Relaxed structures from a DFT study of these cases:
- Ti in place of one Pd atom in the top plane of the Pd(100) surface
- Ti in place of one Pd atom 1.9 Å below the Pd(100) surface
- Ti in place of one Pd atom 3.9 Å below the Pd(100) surface

They can include metastable forms, forms that only their symmetry keeps from distorting, and reference structures, such as a clean host or a free molecule. Many lattices were held, and may come from another functional. Learned potentials proposed many of the starting structures, and made any amorphous part.

A slab (47 Pd and 1 Ti atoms), relaxed in rev-vdW-DF2 with the first 16 atoms held:
48
Lattice="7.8173 0 0 0 7.8173 0 0 0 23.3" pbc="T T F"
Pd 0 0 5.5
Pd 3.909 0 5.5
Pd 1.954 1.954 5.5
Pd 5.863 1.954 5.5
Pd 0 3.909 5.5
Pd 3.909 3.909 5.5
Pd 1.954 5.863 5.5
Pd 5.863 5.863 5.5
Pd 1.954 0 7.454
Pd 5.863 0 7.454
Pd 0 1.954 7.454
Pd 3.909 1.954 7.454
Pd 1.954 3.909 7.454
Pd 5.863 3.909 7.454
Pd 0 5.863 7.454
Pd 3.909 5.863 7.454
Pd -0.001 0 9.397
Pd 3.909 0 9.397
Pd 1.954 1.955 9.397
Pd 5.863 1.96 9.408
Pd 3.914 3.909 9.409
Pd 7.812 3.909 9.409
Pd 1.954 5.862 9.397
Pd 5.863 5.857 9.408
Pd 1.954 0 11.34
Pd 5.863 0 11.352
Pd 3.91 1.956 11.362
Pd 7.816 1.956 11.362
Pd 1.954 3.908 11.352
Pd 5.863 3.908 11.401
Pd 3.911 5.861 11.362
Pd 7.816 5.861 11.362
Pd 0.013 0 13.32
Pd 3.896 0 13.319
Pd 1.954 1.941 13.321
Pd 5.863 1.943 13.349
Pd 0.012 3.909 13.349
Pd 3.897 3.909 13.349
Pd 1.954 5.876 13.32
Pd 5.863 5.874 13.349
Ti 1.955 7.816 15.027
Pd 5.863 3.909 15.239
Pd 5.863 0 15.287
Pd 0.092 1.863 15.291
Pd 3.816 1.862 15.291
Pd 1.955 3.909 15.288
Pd 0.093 5.956 15.291
Pd 3.816 5.956 15.291

A slab (47 Pd and 1 Ti atoms), relaxed in rev-vdW-DF2 with the first 16 atoms held:
48
Lattice="7.8173 0 0 0 7.8173 0 0 0 23.3" pbc="T T F"
Pd 0 0 5.5
Pd 3.909 0 5.5
Pd 1.954 1.954 5.5
Pd 5.863 1.954 5.5
Pd 0 3.909 5.5
Pd 3.909 3.909 5.5
Pd 1.954 5.863 5.5
Pd 5.863 5.863 5.5
Pd 1.954 0 7.454
Pd 5.863 0 7.454
Pd 0 1.954 7.454
Pd 3.909 1.954 7.454
Pd 1.954 3.909 7.454
Pd 5.863 3.909 7.454
Pd 0 5.863 7.454
Pd 3.909 5.863 7.454
Pd 0 0 9.392
Pd 3.909 0 9.401
Pd 1.95 1.949 9.41
Pd 5.867 1.95 9.41
Pd 0 3.908 9.401
Pd 3.909 3.908 9.42
Pd 1.95 5.867 9.41
Pd 5.867 5.867 9.41
Pd 5.895 -0.001 11.383
Pd 0 1.921 11.383
Pd 3.908 1.939 11.364
Pd 1.94 3.908 11.364
Pd 5.878 3.908 11.364
Pd 0 5.894 11.383
Pd 3.909 5.877 11.364
Pd 1.922 7.816 11.383
Pd 3.909 -0.001 13.315
Pd 1.925 1.924 13.306
Pd 5.893 1.924 13.306
Pd 0 3.908 13.314
Pd 3.909 3.908 13.275
Pd 1.924 5.892 13.306
Pd 5.893 5.892 13.306
Ti 0 0 13.389
Pd 5.896 0 15.228
Pd 0 1.921 15.229
Pd 3.908 1.963 15.211
Pd 1.964 3.908 15.211
Pd 5.854 3.908 15.211
Pd 0 5.895 15.229
Pd 3.909 5.853 15.211
Pd 1.921 7.816 15.229

A slab (47 Pd and 1 Ti atoms), relaxed in rev-vdW-DF2 with the first 16 atoms held:
48
Lattice="7.8173 0 0 0 7.8173 0 0 0 23.3" pbc="T T F"
Pd 0 0 5.5
Pd 3.909 0 5.5
Pd 1.954 1.954 5.5
Pd 5.863 1.954 5.5
Pd 0 3.909 5.5
Pd 3.909 3.909 5.5
Pd 1.954 5.863 5.5
Pd 5.863 5.863 5.5
Pd 1.954 0 7.454
Pd 5.863 0 7.454
Pd 0 1.954 7.454
Pd 3.909 1.954 7.454
Pd 1.954 3.909 7.454
Pd 5.863 3.909 7.454
Pd 0 5.863 7.454
Pd 3.909 5.863 7.454
Pd 0.027 0 9.419
Pd 3.882 0 9.419
Pd 1.954 1.927 9.418
Pd 5.863 1.949 9.409
Pd 0.005 3.908 9.409
Pd 3.904 3.908 9.409
Pd 1.954 5.889 9.418
Pd 5.863 5.868 9.409
Pd 5.863 0 11.348
Pd 0.033 1.921 11.35
Pd 3.876 1.921 11.35
Pd 1.955 3.908 11.347
Pd 0.033 5.895 11.349
Pd 3.876 5.895 11.349
Ti 1.954 0 11.369
Pd 5.863 3.908 11.355
Pd 1.955 1.927 13.279
Pd 5.863 1.939 13.283
Pd 0.015 3.908 13.283
Pd 3.894 3.908 13.283
Pd 1.955 5.888 13.278
Pd 5.863 5.877 13.282
Pd 0.029 7.816 13.277
Pd 3.881 7.816 13.278
Pd 5.863 -0.001 15.241
Pd 0.002 1.952 15.219
Pd 3.907 1.952 15.219
Pd 1.954 3.908 15.243
Pd 5.864 3.907 15.192
Pd 0.001 5.863 15.219
Pd 3.908 5.863 15.219
Pd 1.955 7.815 15.246
